Relaxed crystal structures

LiNiZrN2 (P3m1), relaxed in r2SCAN:
{"group": "P3m1", "cell": {"a": 3.27, "c": 5.522}, "sites": [["Zr", "1a", 0, 0, 0], ["N", "1b", "1/3", "2/3", 0.2371], ["N", "1c", "2/3", "1/3", 0.7783], ["Li", "1b", "1/3", "2/3", 0.6257], ["Ni", "1c", "2/3", "1/3", 0.3568]]}

LiNiZrN2 (P3m1), no spin, relaxed in r2SCAN:
{"group": "P3m1", "cell": {"a": 3.245, "c": 5.8}, "sites": [["Zr", "1a", 0, 0, 0], ["N", "1b", "1/3", "2/3", 0.2484], ["N", "1c", "2/3", "1/3", 0.7994], ["Li", "1b", "1/3", "2/3", 0.6274], ["Ni", "1c", "2/3", "1/3", 0.3335]]}

NiZrN (P4/nmm), relaxed in r2SCAN:
{"group": "P4/nmm", "origin": 2, "cell": {"a": 3.165, "c": 7.139}, "sites": [["Ni", "2c", 0.25, 0.25, 0.0823], ["N", "2c", 0.25, 0.25, 0.3586], ["Zr", "2c", 0.25, 0.25, 0.6758]]}

NiZrVN2 (I4mm), relaxed in r2SCAN:
{"group": "I4mm", "cell": {"a": 3.102, "c": 11.509}, "sites": [["Ni", "2a", 0, 0, 0], ["N", "2a", 0, 0, 0.1564], ["Zr", "2a", 0, 0, 0.3459], ["V", "2a", 0, 0, 0.6493], ["N", "2a", 0, 0, 0.8319]]}

NiZrTiN2 (I4mm), relaxed in r2SCAN:
{"group": "I4mm", "cell": {"a": 3.109, "c": 11.517}, "sites": [["Ni", "2a", 0, 0, 0], ["N", "2a", 0, 0, 0.1589], ["Zr", "2a", 0, 0, 0.349], ["Ti", "2a", 0, 0, 0.6479], ["N", "2a", 0, 0, 0.8316]]}

ZrNi3B (Pm-3m), relaxed in PBE:
{"group": "Pm-3m", "cell": {"a": 3.939}, "sites": [["Zr", "1a", 0, 0, 0], ["B", "1b", 0.5, 0.5, 0.5], ["Ni", "3c", 0, 0.5, 0.5]]}

Ni2ZrN2 (P-3m1), relaxed in r2SCAN:
{"group": "P-3m1", "cell": {"a": 3.218, "c": 5.903}, "sites": [["Zr", "1a", 0, 0, 0], ["N", "2d", "1/3", "2/3", 0.2168], ["Ni", "2d", "1/3", "2/3", 0.649]]}
